Relaxed structures: I4/mmm NbGa3(001) on Fm-3m Be2C(111)

3 cells of NbGa3(001) on 5 of Be2C(111), with [110] along [1-21]; the film is strained by −0.9% and −4.6% in the plane and +1.9% along its normal. The learned potential PET-MAD placed the film on the substrate, for up to three pairs of terminations. DFT then relaxed up to 6 Å on each side of the interface, with the rest of the substrate held and the rest of the film rigid, and the same atoms of each slab alone.

The interface (80 Be, 40 C, 27 Ga and 9 Nb atoms), relaxed in r2SCAN+rVV10:
156
Lattice="0 5.2971 0 -7.6457 -2.6486 0 0 0 44.8" pbc="T T F"
Be -6.116 -1.764 6.58
Be -4.587 0.885 6.58
Be -1.529 0.885 6.58
Be -3.058 3.534 6.58
Be 0 3.534 6.58
C -7.644 -0.882 7.053
C -4.586 -0.882 7.053
C -6.115 1.766 7.053
C -3.057 1.767 7.053
C -1.528 4.415 7.053
Be -7.645 -2.647 7.675
Be -6.115 0.001 7.675
Be -3.057 0.001 7.675
Be -4.586 2.65 7.675
Be -1.528 2.65 7.675
Be -7.644 -0.882 8.93
Be -4.586 -0.882 8.93
Be -6.115 1.767 8.93
Be -3.057 1.767 8.93
Be -1.528 4.415 8.93
C -6.116 0 9.566
C -3.058 0.001 9.566
C 0 0 9.566
C -4.587 2.649 9.566
C -1.529 2.649 9.566
Be -6.116 -1.765 10.175
Be -4.587 0.883 10.175
Be -1.529 0.883 10.175
Be -3.058 3.532 10.175
Be 0 3.532 10.175
Be -6.117 0 11.417
Be -3.058 0 11.417
Be 0 0 11.417
Be -4.587 2.649 11.417
Be -1.529 2.649 11.417
C -6.117 -1.766 12.041
C -4.587 0.883 12.041
C -1.529 0.883 12.041
C -3.058 3.531 12.041
C 0 3.531 12.041
Be -4.587 -0.883 12.665
Be -6.117 1.766 12.665
Be -3.058 1.766 12.665
Be 0 1.766 12.665
Be -1.529 4.414 12.665
Be -6.117 -1.766 13.914
Be -4.587 0.883 13.914
Be -1.529 0.883 13.914
Be -3.058 3.531 13.914
Be 0 3.531 13.914
C -4.587 -0.883 14.538
C -6.117 1.766 14.538
C -3.058 1.766 14.538
C 0 1.766 14.538
C -1.529 4.414 14.538
Be -6.117 0 15.163
Be -3.058 0 15.163
Be 0 0 15.163
Be -4.587 2.649 15.163
Be -1.529 2.649 15.163
Be -4.587 -0.883 16.411
Be -6.117 1.766 16.411
Be -3.058 1.766 16.411
Be 0 1.766 16.411
Be -1.529 4.414 16.411
C -6.117 0 17.035
C -3.058 0 17.035
C 0 0 17.035
C -4.587 2.649 17.035
C -1.529 2.649 17.035
Be -6.117 -1.766 17.66
Be -4.587 0.883 17.66
Be -1.529 0.883 17.66
Be -3.058 3.531 17.66
Be 0 3.531 17.66
Be -6.117 0 18.908
Be -3.058 0 18.908
Be 0 0 18.908
Be -4.587 2.649 18.908
Be -1.529 2.649 18.908
C -6.117 -1.766 19.532
C -4.587 0.883 19.532
C -1.529 0.883 19.532
C -3.058 3.531 19.532
C 0 3.531 19.532
Be -4.587 -0.883 20.157
Be -6.117 1.766 20.157
Be -3.058 1.766 20.157
Be 0 1.766 20.157
Be -1.529 4.414 20.157
Be -6.118 -1.761 21.414
Be -7.644 0.887 21.414
Be -4.589 0.88 21.404
Be -1.527 0.88 21.404
Be -3.058 3.526 21.4
C -7.635 -0.885 22.049
C -4.596 -0.88 22.021
C -3.058 1.763 22
C -1.52 4.418 22.02
C -6.125 1.764 22.051
Be -3.058 -0.013 22.621
Be -4.585 2.65 22.631
Be -1.529 2.651 22.631
Be -6.112 0.005 22.659
Be -0.004 0.005 22.658
Be -4.6 -0.867 23.933
Be -3.057 1.746 23.867
Be -1.514 4.431 23.929
Be -6.088 1.782 23.97
Be -0.029 1.782 23.967
C -3.058 -0.004 24.458
C -4.568 2.657 24.487
C -1.543 2.657 24.478
C -6.09 0.014 24.628
C -0.027 0.014 24.627
Be -3.053 3.528 24.967
Be -6.151 -1.734 25.154
Be -7.614 0.914 25.153
Be -4.545 0.934 25.155
Be -1.577 0.936 25.157
Ga -3.07 -0.225 26.763
Ga -5.592 2.51 27.203
Ga -0.563 2.505 27.195
Nb -5.662 -0.127 27.351
Nb -0.485 -0.128 27.357
Nb -3.08 2.423 27.393
Ga -6.891 -1.492 29.503
Ga -4.342 -1.488 29.474
Ga -4.35 1.137 29.485
Ga -1.8 1.139 29.49
Ga -6.905 1.155 29.509
Ga -1.809 3.811 29.469
Ga -5.623 -0.173 31.721
Nb -3.075 -0.166 31.74
Ga -0.526 -0.173 31.721
Nb -5.622 2.477 31.744
Ga -3.074 2.483 31.693
Nb -0.526 2.476 31.744
Ga -6.898 -1.495 33.962
Ga -4.348 -1.495 33.961
Ga -6.896 1.154 33.961
Ga -4.349 1.154 33.962
Ga -1.799 1.154 33.961
Ga -1.801 3.803 33.962
Nb -5.624 -0.172 36.083
Nb -0.526 -0.172 36.083
Nb -3.075 2.477 36.083
Ga -3.076 -0.171 36.337
Ga -5.624 2.478 36.337
Ga -0.527 2.478 36.337
Ga -6.899 -1.496 38.492
Ga -4.353 -1.491 38.5
Ga -6.901 1.157 38.5
Ga -4.35 1.153 38.492
Ga -1.804 1.157 38.5
Ga -1.802 3.801 38.492

The strained slab of I4/mmm NbGa3(001) alone (27 Ga and 9 Nb atoms), relaxed in r2SCAN+rVV10:
36
Lattice="0 5.2971 0 -7.6457 -2.6486 0 0 0 25.6" pbc="T T F"
Ga -3.061 -0.139 7.05
Ga -5.609 2.51 7.045
Ga -0.514 2.508 7.047
Nb -5.61 -0.138 7.6
Nb -0.512 -0.14 7.6
Nb -3.062 2.51 7.601
Ga -6.884 -1.463 9.665
Ga -4.336 -1.463 9.681
Ga -6.884 1.186 9.681
Ga -4.336 1.186 9.665
Ga -1.786 1.186 9.682
Ga -1.787 3.834 9.665
Ga -5.61 -0.139 11.859
Ga -0.513 -0.139 11.859
Ga -3.062 2.51 11.858
Nb -3.062 -0.139 11.958
Nb -5.61 2.509 11.957
Nb -0.513 2.509 11.957
Ga -6.885 -1.463 14.155
Ga -4.335 -1.463 14.154
Ga -6.883 1.186 14.154
Ga -4.336 1.186 14.155
Ga -1.786 1.186 14.154
Ga -1.788 3.834 14.155
Nb -5.611 -0.14 16.276
Nb -0.514 -0.14 16.276
Nb -3.062 2.509 16.276
Ga -3.063 -0.139 16.53
Ga -5.611 2.509 16.53
Ga -0.514 2.509 16.53
Ga -6.886 -1.464 18.685
Ga -4.34 -1.459 18.693
Ga -6.888 1.189 18.693
Ga -4.337 1.185 18.685
Ga -1.791 1.189 18.693
Ga -1.789 3.833 18.685

The interface (80 Be, 40 C, 27 Ga and 9 Nb atoms), relaxed in r2SCAN+rVV10:
156
Lattice="0 5.2971 0 -7.6457 -2.6486 0 0 0 46.08" pbc="T T F"
Be -6.116 -1.764 6.838
Be -4.587 0.885 6.838
Be -1.529 0.885 6.838
Be -3.058 3.534 6.838
Be 0 3.534 6.838
C -7.644 -0.882 7.311
C -4.586 -0.882 7.311
C -6.115 1.766 7.311
C -3.057 1.767 7.311
C -1.528 4.415 7.311
Be -7.645 -2.647 7.933
Be -6.115 0.001 7.933
Be -3.057 0.001 7.933
Be -4.586 2.65 7.933
Be -1.528 2.65 7.933
Be -7.644 -0.882 9.187
Be -4.586 -0.882 9.187
Be -6.115 1.767 9.187
Be -3.057 1.767 9.187
Be -1.528 4.415 9.187
C -6.116 0 9.824
C -3.058 0.001 9.824
C 0 0 9.824
C -4.587 2.649 9.824
C -1.529 2.649 9.824
Be -6.116 -1.765 10.433
Be -4.587 0.883 10.433
Be -1.529 0.883 10.433
Be -3.058 3.532 10.433
Be 0 3.532 10.433
Be -6.117 0 11.675
Be -3.058 0 11.675
Be 0 0 11.675
Be -4.587 2.649 11.675
Be -1.529 2.649 11.675
C -6.117 -1.766 12.299
C -4.587 0.883 12.299
C -1.529 0.883 12.299
C -3.058 3.531 12.299
C 0 3.531 12.299
Be -4.587 -0.883 12.923
Be -6.117 1.766 12.923
Be -3.058 1.766 12.923
Be 0 1.766 12.923
Be -1.529 4.414 12.923
Be -6.117 -1.766 14.172
Be -4.587 0.883 14.172
Be -1.529 0.883 14.172
Be -3.058 3.531 14.172
Be 0 3.531 14.172
C -4.587 -0.883 14.796
C -6.117 1.766 14.796
C -3.058 1.766 14.796
C 0 1.766 14.796
C -1.529 4.414 14.796
Be -6.117 0 15.421
Be -3.058 0 15.421
Be 0 0 15.421
Be -4.587 2.649 15.421
Be -1.529 2.649 15.421
Be -4.587 -0.883 16.669
Be -6.117 1.766 16.669
Be -3.058 1.766 16.669
Be 0 1.766 16.669
Be -1.529 4.414 16.669
C -6.117 0 17.293
C -3.058 0 17.293
C 0 0 17.293
C -4.587 2.649 17.293
C -1.529 2.649 17.293
Be -6.117 -1.766 17.918
Be -4.587 0.883 17.918
Be -1.529 0.883 17.918
Be -3.058 3.531 17.918
Be 0 3.531 17.918
Be -6.117 0 19.166
Be -3.058 0 19.166
Be 0 0 19.166
Be -4.587 2.649 19.166
Be -1.529 2.649 19.166
C -6.117 -1.766 19.79
C -4.587 0.883 19.79
C -1.529 0.883 19.79
C -3.058 3.531 19.79
C 0 3.531 19.79
Be -4.587 -0.883 20.415
Be -6.117 1.766 20.415
Be -3.058 1.766 20.415
Be 0 1.766 20.415
Be -1.529 4.414 20.415
Be -6.121 -1.76 21.668
Be -4.591 0.883 21.676
Be -1.53 0.885 21.669
Be -3.059 3.537 21.667
Be -0.003 3.533 21.671
C -4.593 -0.89 22.289
C -6.11 1.774 22.297
C -3.075 1.777 22.289
C -0.004 1.771 22.27
C -1.529 4.423 22.268
Be -7.645 -2.638 22.905
Be -6.126 0.005 22.915
Be -3.063 0.006 22.911
Be -4.592 2.655 22.892
Be -1.541 2.66 22.903
Be -4.588 -0.866 24.211
Be -6.146 1.754 24.244
Be -3.04 1.757 24.221
Be -0.038 1.786 24.181
Be -1.515 4.436 24.172
C -6.13 0.005 24.774
C -3.058 0.007 24.753
C -0.02 0.005 24.777
C -1.533 2.657 24.754
C -4.588 2.663 24.905
Be -6.22 -1.706 25.361
Be -4.584 0.821 25.418
Be -1.543 0.881 25.392
Be -0.031 3.527 25.394
Be -2.964 3.585 25.356
Ga -4.643 2.862 27.082
Ga -7.038 -1.75 27.879
Ga -4.726 0.458 27.944
Ga -2.038 0.836 27.933
Ga -2.265 3.502 27.92
Ga -7.295 0.84 27.962
Ga -5.914 2.224 29.938
Ga -3.413 -0.527 30.003
Ga -0.848 2.166 30.06
Nb -3.389 2.13 30.245
Nb -0.832 4.819 30.218
Nb -5.957 -0.43 30.29
Ga -7.22 -1.792 32.414
Ga -2.125 0.836 32.417
Ga -7.22 0.868 32.417
Ga -4.672 0.857 32.408
Ga -4.673 3.502 32.417
Ga -2.127 3.487 32.403
Nb -3.397 -0.473 34.593
Nb -5.945 2.175 34.593
Nb -0.848 2.175 34.593
Ga -5.946 -0.473 34.755
Ga -3.397 2.176 34.755
Ga -0.849 4.824 34.755
Ga -7.219 -1.798 36.89
Ga -7.218 0.853 36.888
Ga -4.671 0.851 36.89
Ga -2.121 0.853 36.888
Ga -4.669 3.501 36.888
Ga -2.122 3.499 36.89
Nb -5.947 -0.475 38.943
Nb -3.398 2.174 38.943
Nb -0.85 4.822 38.943
Ga -3.396 -0.479 39.352
Ga -5.945 2.17 39.352
Ga -0.847 2.17 39.352

The strained slab of I4/mmm NbGa3(001) alone (27 Ga and 9 Nb atoms), relaxed in r2SCAN+rVV10:
36
Lattice="0 5.2971 0 -7.6457 -2.6486 0 0 0 25.6" pbc="T T F"
Ga -7.311 -1.694 7.128
Ga -7.31 0.955 7.119
Ga -4.764 0.953 7.11
Ga -2.213 0.952 7.093
Ga -4.763 3.602 7.112
Ga -2.212 3.6 7.103
Ga -3.487 -0.37 9.261
Ga -6.036 2.276 9.28
Ga -0.94 2.277 9.274
Nb -6.036 -0.372 9.509
Nb -3.488 2.278 9.502
Nb -0.94 4.926 9.507
Ga -7.31 -1.695 11.67
Ga -7.31 0.953 11.678
Ga -4.761 0.952 11.669
Ga -2.213 0.953 11.677
Ga -4.761 3.602 11.677
Ga -2.213 3.603 11.668
Nb -3.488 -0.371 13.848
Nb -6.036 2.277 13.848
Nb -0.939 2.277 13.848
Ga -6.037 -0.371 14.011
Ga -3.488 2.277 14.011
Ga -0.939 4.926 14.011
Ga -7.31 -1.696 16.146
Ga -7.309 0.955 16.143
Ga -4.761 0.952 16.146
Ga -2.211 0.955 16.143
Ga -4.76 3.603 16.143
Ga -2.213 3.601 16.146
Nb -6.037 -0.373 18.198
Nb -3.489 2.275 18.198
Nb -0.94 4.924 18.198
Ga -3.487 -0.377 18.608
Ga -6.035 2.271 18.608
Ga -0.938 2.271 18.608
